Relaxed structures from a DFT study of an O vacancy near the interface of amorphous HfO2 on amorphous Al2O3

They can include metastable forms and reference structures, such as a clean host or a free molecule. Learned potentials proposed many of the starting structures, and made any amorphous part.

A periodic cell (Al104Hf80O315, charge +1, net moment 1 μB), relaxed in HSE06:
499
Lattice="11 11 0 -11 11 0 0 0 23.3476" pbc="T T T"
Al 3.301 7.179 0.001
Al 3.318 18.171 0.014
O 0.758 4.529 0.136
Hf 0.054 6.563 0.205
O 0.761 15.534 0.153
Hf 0.044 17.575 0.25
Hf 1.185 9.51 0.349
Hf 1.211 20.53 0.327
Hf -6.315 13.28 0.37
Hf 4.705 13.321 0.438
O -1.326 3.079 0.509
O 3.758 5.481 0.511
O -8.584 11.203 0.497
O 2.41 11.18 0.542
O -1.323 14.079 0.503
O 3.762 16.463 0.529
O 7.098 7.24 0.649
O -3.834 7.279 0.583
Hf 8.174 12.836 0.797
Hf -2.826 12.85 0.78
Hf -6.461 9.986 0.951
Hf 4.519 10.014 0.95
O -0.902 8.262 1.125
Hf -2.896 8.939 1.053
Hf 8.049 8.943 1.083
O 1.745 7.606 1.15
O 1.745 18.634 1.158
O -0.973 19.218 1.158
O -6.567 7.823 1.328
O 4.425 7.846 1.308
O -2.384 10.996 1.461
O 8.588 10.976 1.474
O -3.536 5.001 1.581
O -3.526 15.96 1.585
O 1.004 1.965 1.669
O 1.006 12.954 1.689
Hf 5.363 5.877 1.815
O -4.657 9.817 1.776
O 6.311 9.836 1.799
Hf -5.663 5.82 1.874
O -5.956 14.773 1.899
O -0.793 5.689 2.011
O -6.599 12.167 1.96
O 4.4 12.174 2
O 5.064 14.768 1.971
O -0.833 16.635 2.01
Hf 0.082 3.797 2.135
Hf 0.107 14.799 2.135
O 0.859 20.899 2.325
O 0.913 9.817 2.37
O -7.587 9.943 2.586
O 3.456 9.953 2.633
O -3.949 12.74 2.63
O 7.059 12.761 2.608
Hf -8.633 11.75 2.727
Hf 2.368 11.73 2.759
Hf 2.912 8.02 3.044
O 1.639 4.4 3.065
Hf -0.306 8.257 3.13
O -2.528 9.002 3.137
O 1.645 15.445 3.066
Hf 2.886 19.011 3.061
Hf -0.356 19.401 3.145
O 8.432 9.034 3.164
Hf -2.574 5.266 3.313
O 3.912 6.297 3.29
Hf -3.551 10.865 3.312
Hf -2.574 16.263 3.323
O 3.891 17.29 3.333
Hf 7.397 10.897 3.376
O -1.449 3.503 3.515
O -4.396 6.47 3.502
O -1.422 14.5 3.523
O -4.395 17.442 3.481
Hf -5.713 13.711 3.552
O 1.234 7.138 3.701
Hf 5.302 13.631 3.671
O 1.157 18.256 3.707
O -7.466 12.83 4.114
O 3.495 12.826 4.147
O -1.578 6.943 4.197
O -1.583 17.966 4.17
O -3.89 3.977 4.338
O -3.926 14.848 4.331
O 1.273 11.843 4.45
O -9.699 11.883 4.437
O -2.031 11.573 4.507
O 8.983 11.579 4.476
Hf 2.59 5.212 4.592
O 4.536 15.237 4.626
O -6.493 15.252 4.583
Hf 2.63 16.143 4.634
Hf -3.522 7.942 4.733
Hf 7.466 7.914 4.733
O 6.384 9.741 4.741
O -4.577 9.814 4.753
O 3.247 8.544 4.923
O -7.75 8.615 4.912
O -0.214 9.122 4.945
Hf -2.46 13.531 5.024
Hf 8.402 13.521 5.049
O -0.259 20.192 4.979
O 6.468 12.562 5.146
Hf -0.203 11.059 5.487
Hf 10.797 11.137 5.478
O 1.944 3.543 5.581
O 1.92 14.501 5.581
Hf -5.282 5.58 5.654
Hf -5.303 16.535 5.664
O -3.257 16.98 5.703
O -3.261 6.076 5.786
O -5.234 7.625 5.845
O 5.777 7.565 5.866
Hf -6.349 9.309 6.032
Hf 4.655 9.267 6.025
O 1.322 17.044 6.039
O 1.308 6.062 6.061
Hf -0.501 7.18 6.112
O 4.186 11.25 6.09
O -6.732 11.325 6.093
Hf 2.635 12.611 6.108
Hf -8.336 12.658 6.066
O -0.942 16.055 6.106
Hf -0.474 18.169 6.062
O -0.699 2.095 6.181
O -0.948 5.088 6.157
O -2.398 8.61 6.22
O -0.675 13.071 6.187
O -2.422 19.562 6.234
O 3.811 16.914 6.444
O 3.799 5.897 6.453
O -9.552 11.033 6.812
O 1.401 10.995 6.833
O -2.886 3.171 6.912
O -2.885 14.144 6.877
Hf 0.649 4.125 7.02
O 4.348 13.798 7.012
Hf 0.637 15.102 7.015
O -6.596 13.817 7.068
Hf 5.655 12.227 7.196
O 0.887 8.212 7.333
O 0.903 19.212 7.292
O -1.127 10.642 7.407
O 9.918 10.632 7.398
O -4.737 4.998 7.521
Hf -2.581 5.105 7.498
O -3.34 11.816 7.497
O 7.736 11.817 7.504
Hf -5.44 12.188 7.471
O -4.716 16.006 7.537
Hf -2.566 16.088 7.469
Hf -3.09 9.826 7.574
Hf 7.935 9.831 7.566
Hf 2.525 6.965 7.66
O 5.895 10.104 7.681
Hf 2.522 17.961 7.655
O 1.637 2.42 7.827
O -7.327 8.706 7.827
O 3.701 8.686 7.831
O -5.135 10.055 7.751
O 1.608 13.404 7.834
O -1.394 17.882 7.841
O -1.437 6.927 7.878
Hf -1.57 1.8 8.082
Hf -1.605 12.788 8.077
Hf 0.664 20.949 8.347
O -0.921 3.798 8.429
O 1.517 5.322 8.406
Hf 0.619 9.944 8.393
O -0.942 14.788 8.409
O 1.528 16.298 8.38
Hf 4.885 15.012 8.642
O -7.094 11.765 8.73
O 3.871 11.77 8.673
Hf -6.088 15.061 8.703
O 6.002 13.34 8.939
O -4.971 13.387 9.057
O 4.132 5.901 9.34
O 4.136 16.882 9.33
O 0.016 0.821 9.368
O -2.632 9.238 9.368
O 8.374 9.219 9.354
Hf 4.278 9.909 9.421
O -0.016 11.803 9.373
O -2.625 5.464 9.548
Hf -6.73 9.863 9.467
O -2.627 16.467 9.523
Hf 2.22 12.644 9.617
Hf -8.812 12.676 9.643
O 3.19 3.513 9.687
O -8.872 10.335 9.75
O 2.115 10.329 9.743
O 3.182 14.501 9.686
Hf -1.582 18.321 9.849
Hf -1.583 7.321 9.88
O 2.211 7.304 9.919
O -0.026 8.68 9.933
O 2.181 18.286 9.88
O -0.024 19.693 9.89
O -2.119 2.164 9.993
O 5.782 8.448 10.026
O -2.125 13.168 9.987
O -5.22 8.444 10.055
Hf 2.19 5.235 10.299
Hf 2.187 16.228 10.279
O 5.845 10.928 10.429
Hf -1.414 4.042 10.527
O -5.178 10.94 10.463
Hf -1.427 15.052 10.524
O 0.805 3.77 10.563
O 0.773 14.811 10.565
O 5.615 14.968 10.8
Hf -6.435 7.086 10.903
Hf 4.54 7.138 10.903
Hf 5.592 12.873 10.886
O -5.43 14.987 10.868
O -0.48 6.032 11.013
Hf -5.438 12.887 10.973
O -0.501 17.05 11.012
Hf -3.754 9.608 11.083
Hf 7.248 9.592 11.065
O -7.393 8.89 11.235
O 3.623 8.949 11.233
O 3.706 12.488 11.249
Hf -0.811 0.84 11.302
Hf -0.813 11.851 11.305
O -7.329 12.504 11.271
Hf 1.492 19.862 11.332
Hf 1.512 8.881 11.359
O -2.633 7.868 11.502
O -2.629 18.857 11.485
O 1.263 1.44 11.605
O 1.277 12.457 11.582
O -2.765 11.28 11.779
O 8.243 11.265 11.763
O 3.196 5.957 12.017
O -4.842 6.461 12.038
O 6.143 6.495 12.043
O 3.192 16.951 12.007
O -0.84 2.7 12.112
O -2.751 4.413 12.055
Al -4.478 4.712 12.071
O -0.015 10.12 12.108
O -0.842 13.707 12.11
O -2.765 15.426 12.051
Al -4.491 15.755 12.093
O -0.017 21.1 12.102
Al 0.863 3.172 12.24
Al 0.862 14.183 12.229
Al 2.731 12.213 12.733
O 6.468 13.069 12.701
Al -0.262 6.26 12.773
O 1.101 7.442 12.83
Al -8.284 12.201 12.76
O -4.536 13.074 12.754
Al -0.268 17.263 12.769
O 1.101 18.437 12.819
Al -3.511 7.311 12.984
O -4.168 9.076 13.004
O 6.845 9.083 12.996
Al -3.507 18.323 12.979
O 0.636 4.768 13.107
O 0.627 15.771 13.113
O -8.877 10.457 13.233
O 2.123 10.465 13.225
Al 8.116 12.313 13.329
O 2.224 2.901 13.376
Al -2.883 12.32 13.352
O 2.226 13.908 13.364
O -1.937 6.318 13.561
Al 2.73 6.606 13.637
O 4.246 11.645 13.641
O -1.939 17.326 13.566
Al 2.725 17.607 13.629
O -6.75 11.638 13.651
O -1.173 11.735 13.677
O 9.828 11.725 13.665
O -4.425 4.566 13.862
Al 0.336 10.669 13.877
O -4.419 15.593 13.876
Al 0.334 21.655 13.874
Al -2.634 4.522 13.977
O -7.471 8.188 14.004
O 3.528 8.196 13.998
Al -2.632 15.535 13.984
Al -5.379 12.522 14.242
Al 5.626 12.534 14.197
O -2.374 2.788 14.295
Al -7.43 10.012 14.272
Al 3.576 10.023 14.264
O -2.368 13.802 14.302
O 4.366 5.865 14.481
O -3.978 11.449 14.545
O 7.015 11.454 14.522
O 4.367 16.855 14.48
Al 1.508 4.081 14.685
O -4.254 7.296 14.742
O 6.747 7.309 14.743
Al -4.175 9.682 14.675
Al 6.828 9.686 14.667
Al 1.508 15.087 14.682
O 0.858 1.188 14.892
Al -0.785 2.1 14.909
O 0.86 12.196 14.896
Al -0.78 13.112 14.918
Al -6.117 7.519 15.021
Al 4.883 7.53 15.019
O 1.94 5.83 15.074
Al -5.625 15.611 15.138
Al 5.376 15.596 15.132
O 1.942 16.836 15.074
O -0.189 9.629 15.208
O -0.188 20.624 15.213
O -0.181 3.797 15.341
O -5.835 9.49 15.295
O 5.167 9.496 15.287
O -5.785 13.803 15.405
O 5.221 13.781 15.402
O -0.176 14.805 15.355
O -2.779 9.16 15.624
O 8.22 9.165 15.625
O -2.584 5.188 15.793
O -7.929 10.817 15.783
O 3.083 10.831 15.778
O -2.581 16.196 15.805
Al -2.799 7.285 15.888
Al -2.799 18.291 15.891
O 2.388 3.191 15.993
Al -8.819 12.342 16.045
Al 2.19 12.354 16.038
O 2.397 14.2 15.987
O -1.028 7.065 16.202
O -1.027 18.069 16.211
Al -1.684 10.407 16.345
O -1.362 12.204 16.318
O 9.64 12.196 16.317
Al -0.766 5.17 16.431
Al 9.316 10.401 16.355
Al -0.759 16.181 16.442
Al 0.041 8.445 16.498
Al 0.047 19.445 16.505
O -6.695 7.334 16.684
O 4.301 7.333 16.68
Al 2.259 6.25 16.809
Al 2.272 17.255 16.81
O -5.162 15.884 16.886
O 5.846 15.877 16.875
Al -6.657 10.314 17.004
Al 4.337 10.312 17.004
O 1.613 7.917 17.145
Al -5.495 13.411 17.172
Al 5.51 13.389 17.173
O 1.618 18.919 17.151
Al -3.37 4.651 17.328
O 0.713 5.493 17.347
O -5.698 11.736 17.323
Al -3.378 15.677 17.34
O 5.323 11.712 17.383
O 7.249 13.842 17.367
O -3.753 13.86 17.37
O 0.726 16.5 17.355
O -3.646 7.157 17.48
O -3.65 18.152 17.484
O -0.654 9.695 17.624
O -2.987 10.977 17.6
O 8.013 10.973 17.607
Al 8.516 12.647 17.562
Al -2.494 12.655 17.557
O -0.651 20.69 17.633
O 2.492 12.557 17.744
Al 2.523 3.389 17.781
Al -5.385 7.624 17.806
Al 5.608 7.617 17.807
O -8.522 12.552 17.751
Al 2.539 14.393 17.779
O -1.422 4.367 17.931
O 3.18 5.172 17.893
O 3.191 16.175 17.896
O -5.472 9.343 18.02
O 5.506 9.33 18.011
O -1.407 15.395 17.951
O -8.042 10.073 18.201
O 2.948 10.079 18.194
Al 4.887 4.986 18.45
O -6.601 14.171 18.421
O 4.408 14.169 18.412
Al 4.902 15.985 18.445
Al 2.11 8.663 18.674
Al -4.122 10.251 18.687
Al 6.829 10.283 18.671
Al 2.112 19.661 18.682
O 1.159 3.546 18.951
Al 0.145 5.051 19.026
O 1.175 14.543 18.954
Al 0.164 16.038 19.029
O -1.865 2.044 19.133
O -3.386 5.12 19.065
O -1.868 13.061 19.123
O -3.383 16.136 19.079
O -5.68 6.588 19.168
O 5.306 6.583 19.171
Al -0.302 10.388 19.219
Al -8.319 11.511 19.248
Al 2.689 11.517 19.244
Al -0.31 21.376 19.234
Al -2.989 6.964 19.257
Al -3.003 17.991 19.272
O -1.267 6.863 19.487
O -3.336 8.863 19.489
O 7.607 8.882 19.487
O -1.29 17.917 19.526
Al -2.183 3.833 19.578
O -10.147 11.633 19.555
O 0.862 11.641 19.553
Al -2.179 14.848 19.582
O 0.672 8.993 19.659
O 0.682 19.993 19.677
O 1.123 6.262 19.943
O 3.055 7.939 19.939
O 3.056 18.924 19.942
O 1.108 17.259 19.967
O -4.288 11.433 20.079
O 6.698 11.437 20.094
Al 0.997 2.307 20.194
Al 1.011 13.31 20.205
O -8.251 12.997 20.287
O 2.761 12.999 20.285
O -5.644 15.445 20.27
O 5.354 15.448 20.261
Al 0.005 7.558 20.43
O -1.543 10.798 20.376
O 9.446 10.773 20.393
Al -7.028 14.222 20.378
Al 3.979 14.227 20.384
O -0.74 4.234 20.54
O -7.215 10.648 20.528
O 3.788 10.659 20.527
Al -2.73 12.289 20.516
Al 8.266 12.275 20.527
O -0.731 15.229 20.548
Al 0.002 18.566 20.461
Al 2.694 6.327 20.762
Al 2.687 17.321 20.777
O -3.161 14.046 20.853
O 7.841 14.038 20.855
Al -5.273 6.102 20.969
Al 5.722 6.106 20.976
O -3.73 6.989 20.983
O -3.75 18.011 20.997
O 2.99 4.553 21.107
Al -7.011 8.893 21.13
Al 3.976 8.909 21.136
O 2.986 15.548 21.121
Al -3.739 8.726 21.193
Al 7.231 8.75 21.195
Al -5.707 11.303 21.229
Al 5.281 11.332 21.253
O -5.931 13.255 21.411
O 5.07 13.268 21.422
O -5.326 9.38 21.514
O 5.651 9.4 21.566
Al -4.612 14.51 21.624
Al 6.393 14.503 21.633
O -6.672 6.979 21.71
O 4.322 6.989 21.706
O 0.476 2.425 21.902
O 0.498 13.43 21.918
O 0.057 8.083 22.138
Al -1.445 10.646 22.116
Al 9.536 10.623 22.137
O 0.071 19.102 22.173
Al -0.628 3.877 22.344
O -2.513 12.027 22.297
O 8.475 12.011 22.306
O -4.601 5.112 22.393
O 1.939 6.365 22.407
O -2.601 9.332 22.412
O 8.371 9.312 22.438
Al -0.616 14.885 22.351
O -4.596 16.113 22.401
O 1.946 17.366 22.429
O -1.558 5.535 22.721
O -1.553 16.551 22.726
O -7.856 8.984 22.779
O 3.108 8.988 22.774
Al 2.513 4.593 22.881
O -10.933 10.959 22.886
O 0.077 10.961 22.89
Al 2.514 15.586 22.893
O -5.817 11.393 23.005
O 5.169 11.431 23.031
O 2.824 2.832 23.206
O 2.834 13.827 23.237
Al 1.345 1.587 23.274
Al -3.224 5.734 23.318
Al 1.363 12.579 23.294
O -4.378 13.735 23.287
O 6.634 13.747 23.298
Al -3.218 16.728 23.336

A periodic cell (Al104Hf80O315), relaxed in HSE06:
499
Lattice="11 11 0 -11 11 0 0 0 23.3476" pbc="T T T"
Al 3.309 7.177 0.014
Al 3.315 18.174 0.019
O 0.76 4.528 0.149
Hf 0.047 6.566 0.243
O 0.763 15.53 0.152
Hf 0.048 17.565 0.247
Hf 1.191 9.52 0.341
Hf 1.198 20.525 0.337
Hf -6.294 13.295 0.414
Hf 4.702 13.298 0.435
O -1.325 3.074 0.508
O 3.76 5.47 0.52
O -8.593 11.191 0.509
O 2.412 11.186 0.524
O -1.319 14.08 0.501
O 3.763 16.465 0.528
O -3.852 7.28 0.6
O 7.123 7.257 0.615
Hf -2.826 12.844 0.776
Hf 8.174 12.836 0.797
Hf -6.472 10.003 0.967
Hf 4.518 10.003 0.968
O -0.933 8.244 1.149
Hf 8.062 8.942 1.079
Hf -2.925 8.963 1.086
O 1.747 7.624 1.154
O 1.743 18.627 1.16
O -0.958 19.223 1.153
O -6.574 7.828 1.334
O 4.423 7.834 1.326
O -2.39 10.997 1.456
O 8.591 10.978 1.469
O -3.542 4.997 1.588
O -3.533 15.977 1.583
O 1.005 1.962 1.676
O 1.005 12.956 1.681
Hf 5.351 5.828 1.846
O -4.678 9.836 1.799
O 6.316 9.829 1.798
Hf -5.654 5.816 1.864
O -5.942 14.759 1.935
O -0.825 5.641 2.004
O -6.617 12.148 1.975
O 4.4 12.143 1.995
O 5.058 14.753 1.96
O -0.826 16.637 2.009
Hf 0.075 14.783 2.149
Hf 0.074 3.786 2.15
O 0.869 9.888 2.342
O 0.851 20.891 2.333
O -3.986 12.76 2.536
O -7.597 9.935 2.61
O 3.417 9.935 2.629
O 7.057 12.754 2.605
Hf -8.644 11.737 2.742
Hf 2.355 11.731 2.752
O 1.624 4.423 3.075
Hf 2.892 7.997 3.059
O 1.623 15.426 3.076
Hf 2.895 18.998 3.063
Hf -0.35 19.372 3.146
Hf -0.349 8.377 3.153
O -2.547 9.037 3.163
O 8.438 9.029 3.161
Hf -2.569 5.271 3.324
O 3.89 6.272 3.306
Hf -2.572 16.253 3.323
O 3.893 17.273 3.322
Hf -3.598 10.93 3.365
Hf 7.395 10.889 3.37
O -1.457 3.491 3.527
O -4.403 6.467 3.501
O -1.466 14.481 3.513
O -4.406 17.441 3.494
Hf -5.694 13.644 3.626
O 1.166 7.223 3.695
Hf 5.304 13.631 3.667
O 1.167 18.231 3.703
O -7.487 12.813 4.132
O 3.499 12.822 4.138
O -1.576 6.966 4.179
O -1.581 17.959 4.176
O -3.904 3.962 4.332
O -3.929 14.904 4.332
O -9.719 11.866 4.444
O -2.002 11.582 4.464
O 8.978 11.567 4.475
O 1.28 11.857 4.452
Hf 2.62 5.154 4.615
O -6.483 15.226 4.604
O 4.528 15.23 4.616
Hf 2.622 16.142 4.623
Hf -3.527 7.942 4.73
Hf 7.467 7.913 4.732
O 6.37 9.735 4.724
O -4.612 9.77 4.749
O 3.246 8.527 4.935
O -7.744 8.564 4.926
O -0.235 9.17 4.989
Hf 8.398 13.51 5.048
O -0.246 20.17 4.981
O 6.468 12.551 5.145
Hf -2.593 13.509 5.057
Hf -0.22 11.119 5.49
Hf 10.783 11.117 5.482
O 1.924 3.511 5.583
Hf -5.273 5.562 5.641
O 1.919 14.504 5.585
O -3.244 6.044 5.748
Hf -5.283 16.532 5.654
O -3.248 17.002 5.725
O -5.223 7.594 5.87
O 5.777 7.565 5.87
O 1.332 6.053 6.045
Hf -6.337 9.291 6.023
Hf 4.658 9.266 6.02
O 1.336 17.049 6.043
O -0.932 5.086 6.137
Hf -0.472 7.18 6.083
O 4.189 11.249 6.091
O -6.779 11.284 6.102
Hf -8.351 12.629 6.086
Hf 2.642 12.617 6.101
O -0.93 16.087 6.139
Hf -0.466 18.176 6.079
O -0.708 2.079 6.181
O -2.413 8.594 6.229
O 8.573 8.585 6.226
O -0.687 13.082 6.21
O 3.815 5.87 6.462
O 3.82 16.88 6.456
O -9.571 11.02 6.822
O 1.417 11.015 6.836
O -2.883 3.169 6.908
O -2.895 14.168 6.909
Hf 0.648 4.123 7.021
O -6.637 13.817 7.043
O 4.357 13.799 7.003
Hf 0.642 15.111 7.021
Hf 5.66 12.226 7.193
O 0.913 8.206 7.318
Hf -5.377 12.223 7.31
O 0.918 19.205 7.309
O -1.108 10.633 7.414
O 9.913 10.621 7.405
O -4.718 4.999 7.515
Hf -2.566 5.107 7.481
O -3.291 11.823 7.466
O 7.738 11.813 7.508
O -4.715 16.009 7.536
Hf -2.564 16.105 7.484
Hf -3.077 9.831 7.571
Hf 7.937 9.826 7.58
Hf 2.546 6.956 7.653
O -5.117 10.094 7.721
O 5.897 10.103 7.682
Hf 2.551 17.953 7.653
O 1.615 2.417 7.836
O -7.302 8.694 7.833
O 3.71 8.684 7.834
O 1.619 13.417 7.84
O -1.405 6.919 7.859
O -1.407 17.921 7.855
Hf -1.567 1.796 8.082
Hf -1.586 12.794 8.083
O -0.922 3.801 8.421
O 1.519 5.324 8.4
Hf 0.639 9.94 8.368
O -0.932 14.799 8.423
O 1.519 16.319 8.395
Hf 0.657 20.938 8.357
Hf 4.892 15.02 8.624
O -7.107 11.781 8.697
O 3.882 11.775 8.677
Hf -6.104 15.042 8.657
O 6.007 13.346 8.931
O -4.982 13.367 8.984
O 4.13 5.895 9.323
O 4.137 16.884 9.313
O 0.004 0.808 9.371
O -2.623 9.232 9.365
O 8.388 9.229 9.373
Hf -6.717 9.901 9.435
Hf 4.286 9.912 9.419
O -0.003 11.807 9.373
O -2.618 5.474 9.533
O -2.616 16.477 9.535
Hf 2.224 12.643 9.615
Hf -8.787 12.658 9.624
O 3.189 3.509 9.692
O -8.87 10.336 9.744
O 2.124 10.33 9.74
O 3.196 14.5 9.684
Hf -1.577 7.326 9.864
O 2.223 7.303 9.92
O -0.014 8.68 9.919
Hf -1.573 18.326 9.864
O 2.232 18.295 9.913
O -0.004 19.679 9.909
O -2.117 2.174 9.993
O 5.79 8.45 10.024
O -5.215 8.451 10.034
O -2.12 13.173 9.998
Hf 2.196 5.233 10.293
Hf 2.205 16.223 10.282
O -5.159 10.94 10.448
O 5.851 10.933 10.43
Hf -1.414 4.053 10.522
Hf -1.415 15.054 10.526
O 0.789 3.799 10.568
O 0.788 14.808 10.57
O -5.401 14.982 10.824
O 5.622 14.974 10.79
Hf -6.458 7.119 10.879
Hf 4.542 7.134 10.885
Hf -5.42 12.888 10.918
Hf 5.592 12.883 10.877
O -0.488 6.046 11.015
O -0.491 17.048 11.019
Hf -3.751 9.601 11.072
Hf 7.249 9.597 11.071
O -7.375 8.933 11.235
O 3.63 8.946 11.23
Hf -0.807 0.846 11.298
Hf 1.516 8.88 11.346
Hf -0.806 11.85 11.3
O -7.304 12.497 11.264
O 3.71 12.491 11.254
Hf 1.514 19.876 11.344
O -2.631 7.863 11.494
O -2.627 18.862 11.496
O 1.275 1.452 11.591
O 1.283 12.455 11.585
O -2.754 11.271 11.771
O 8.248 11.269 11.765
O -2.755 4.425 12.047
O 3.204 5.955 12.013
O -4.857 6.478 12.026
O 6.144 6.49 12.032
O -2.758 15.426 12.049
O 3.206 16.947 12.011
O -0.838 2.703 12.113
Al -4.483 4.735 12.057
O -0.011 10.116 12.104
O -0.833 13.706 12.114
Al -4.485 15.749 12.069
O -0.013 21.111 12.103
Al 0.864 3.179 12.233
Al 0.87 14.181 12.232
Al -8.274 12.209 12.745
Al 2.735 12.211 12.735
O -4.535 13.069 12.721
O 6.465 13.068 12.697
Al -0.262 6.266 12.771
O 1.107 7.442 12.827
Al -0.26 17.264 12.773
O 1.11 18.44 12.825
Al -3.517 7.315 12.975
O -4.164 9.079 13
O 6.839 9.082 13
Al -3.512 18.319 12.979
O 0.631 4.771 13.113
O 0.634 15.771 13.117
O -8.876 10.461 13.225
O 2.125 10.465 13.225
Al -2.884 12.318 13.334
Al 8.116 12.319 13.324
O 2.225 2.906 13.37
O 2.231 13.906 13.369
O -1.939 6.324 13.563
Al 2.732 6.608 13.632
O -1.935 17.324 13.567
Al 2.733 17.604 13.63
O -6.759 11.646 13.66
O 4.244 11.647 13.652
O -1.174 11.732 13.674
O 9.824 11.728 13.672
O -4.425 4.581 13.85
Al 0.336 10.666 13.873
O -4.421 15.591 13.858
Al 0.333 21.662 13.872
Al -2.636 4.531 13.967
O -7.472 8.192 14.003
O 3.529 8.197 14.001
Al -2.633 15.533 13.972
Al -5.376 12.533 14.216
Al 5.626 12.54 14.195
O -2.375 2.797 14.29
Al -7.431 10.017 14.268
Al 3.572 10.022 14.266
O -2.373 13.799 14.293
O 4.366 5.868 14.482
O -3.981 11.455 14.53
O 7.017 11.461 14.521
O 4.367 16.864 14.484
Al 1.507 4.082 14.683
O -4.255 7.298 14.74
O 6.747 7.301 14.741
Al -4.174 9.689 14.667
Al 6.827 9.696 14.666
Al 1.509 15.083 14.684
O 0.857 1.191 14.89
Al -0.787 2.105 14.908
O 0.857 12.194 14.896
Al -0.784 13.108 14.911
Al -6.117 7.528 15.021
Al 4.885 7.533 15.019
O 1.941 5.831 15.074
Al -5.62 15.614 15.127
Al 5.382 15.608 15.126
O 1.943 16.833 15.075
O -0.188 9.627 15.207
O -0.188 20.627 15.211
O -0.18 3.798 15.347
O -5.833 9.494 15.29
O 5.169 9.498 15.289
O -5.78 13.808 15.389
O 5.223 13.798 15.389
O -0.177 14.8 15.352
O -2.78 9.162 15.619
O 8.219 9.167 15.62
O -2.587 5.191 15.793
O -7.94 10.806 15.783
O 3.069 10.816 15.781
O -2.583 16.192 15.798
Al -2.8 7.285 15.883
Al -2.798 18.29 15.885
O 2.39 3.191 15.99
Al -8.818 12.34 16.041
Al 2.187 12.346 16.04
O 2.395 14.195 15.991
O -1.028 7.067 16.202
O -1.027 18.069 16.206
Al -1.684 10.404 16.344
Al 9.317 10.405 16.348
O -1.369 12.2 16.313
O 9.636 12.201 16.316
Al -0.768 5.171 16.433
Al -0.764 16.175 16.437
Al 0.044 8.445 16.498
Al 0.046 19.446 16.503
O -6.689 7.344 16.685
O 4.311 7.344 16.682
Al 2.253 6.248 16.809
Al 2.261 17.251 16.811
O -5.16 15.882 16.878
O 5.844 15.881 16.875
Al -6.659 10.312 16.999
Al 4.34 10.312 17.001
O 1.614 7.916 17.148
Al -5.499 13.412 17.158
Al 5.505 13.403 17.16
O 1.616 18.917 17.151
Al -3.372 4.657 17.33
O -5.709 11.739 17.307
O 5.302 11.729 17.339
Al -3.376 15.664 17.332
O 0.709 5.497 17.352
O 7.246 13.847 17.362
O -3.756 13.851 17.364
O 0.716 16.499 17.354
O -3.642 7.158 17.482
O -3.644 18.159 17.481
O -0.653 9.695 17.625
O -2.991 10.969 17.601
O 8.011 10.973 17.602
Al -2.497 12.647 17.555
Al 8.509 12.649 17.559
O -0.653 20.694 17.629
O -8.528 12.549 17.748
O 2.482 12.551 17.747
Al 2.526 3.386 17.78
Al -5.382 7.627 17.809
Al 5.616 7.625 17.807
Al 2.535 14.389 17.782
O -1.424 4.373 17.934
O 3.179 5.175 17.889
O -1.414 15.38 17.94
O 3.186 16.176 17.893
O -5.471 9.346 18.018
O 5.521 9.342 18.017
O -8.041 10.072 18.203
O 2.954 10.073 18.199
Al 4.888 4.989 18.444
O -6.603 14.172 18.409
O 4.405 14.172 18.409
Al 4.897 15.987 18.445
Al 2.111 8.659 18.68
Al -4.121 10.245 18.695
Al 6.861 10.263 18.687
Al 2.113 19.659 18.683
O 1.159 3.546 18.95
Al 0.146 5.051 19.032
O 1.169 14.545 18.952
Al 0.154 16.045 19.032
O -1.87 2.048 19.128
O -3.387 5.123 19.068
O -1.864 13.049 19.119
O -3.383 16.13 19.068
O -5.681 6.587 19.169
O 5.311 6.587 19.166
Al -0.304 10.381 19.226
Al -8.319 11.511 19.248
Al 2.688 11.512 19.246
Al -0.309 21.378 19.232
Al -2.99 6.966 19.265
Al -2.991 17.976 19.264
O -1.267 6.863 19.501
O -3.342 8.857 19.498
O 7.644 8.87 19.49
O -1.273 17.883 19.509
Al -2.185 3.835 19.58
O -10.146 11.634 19.558
O 0.861 11.635 19.557
Al -2.18 14.838 19.575
O 0.671 8.986 19.664
O 0.675 19.988 19.67
O 3.053 7.932 19.945
O 3.055 18.928 19.947
O 1.121 6.258 19.957
O 1.118 17.256 19.965
O -4.294 11.43 20.078
O 6.702 11.434 20.086
Al 0.999 2.31 20.198
Al 1.008 13.309 20.2
O -8.25 13.001 20.28
O 2.759 13 20.28
O -5.652 15.448 20.259
O 5.352 15.447 20.265
Al 0.004 7.554 20.45
O -1.55 10.782 20.377
O 9.446 10.781 20.386
Al -7.029 14.224 20.382
Al 3.978 14.225 20.388
O -0.74 4.225 20.544
O -7.218 10.653 20.532
O 3.784 10.656 20.531
Al -2.734 12.282 20.511
Al 8.264 12.28 20.524
O -0.737 15.225 20.544
Al 0.005 18.557 20.456
Al 2.692 6.324 20.778
O -3.172 14.039 20.832
Al 2.692 17.322 20.783
O 7.833 14.039 20.851
Al -5.273 6.1 20.976
Al 5.724 6.104 20.971
O -3.733 6.988 20.99
O -3.74 17.999 20.984
O 2.986 4.549 21.117
Al -7.016 8.899 21.138
Al 3.98 8.902 21.138
O 2.988 15.547 21.123
Al -3.745 8.724 21.207
Al 7.246 8.735 21.197
Al -5.712 11.315 21.239
Al 5.284 11.319 21.249
O -5.932 13.255 21.405
O 5.07 13.26 21.42
O -5.331 9.384 21.519
O 5.663 9.39 21.531
Al -4.613 14.504 21.62
Al 6.39 14.502 21.639
O -6.672 6.979 21.712
O 4.325 6.983 21.708
O 0.49 2.429 21.911
O 0.499 13.431 21.912
Al -1.456 10.637 22.122
Al 9.537 10.63 22.131
O 0.058 8.083 22.157
O 0.064 19.087 22.165
O -2.517 12.024 22.285
O 8.475 12.015 22.301
Al -0.622 3.882 22.355
O -4.597 5.11 22.399
O 1.942 6.364 22.423
O -2.612 9.326 22.429
O 8.379 9.316 22.43
Al -0.614 14.884 22.353
O -4.593 16.112 22.388
O 1.947 17.365 22.429
O -1.556 5.541 22.724
O -1.553 16.546 22.723
O -7.865 8.983 22.781
O 3.125 8.986 22.778
Al 2.513 4.587 22.892
O -10.934 10.953 22.881
O 0.076 10.958 22.875
Al 2.515 15.585 22.898
O -5.82 11.403 23.016
O 5.173 11.408 23.026
O -8.16 13.827 23.222
O 2.839 13.825 23.233
Al 1.363 1.591 23.284
Al -3.222 5.743 23.33
Al 1.363 12.585 23.289
O -4.372 13.742 23.269
O 6.629 13.737 23.296
Al -3.221 16.73 23.33
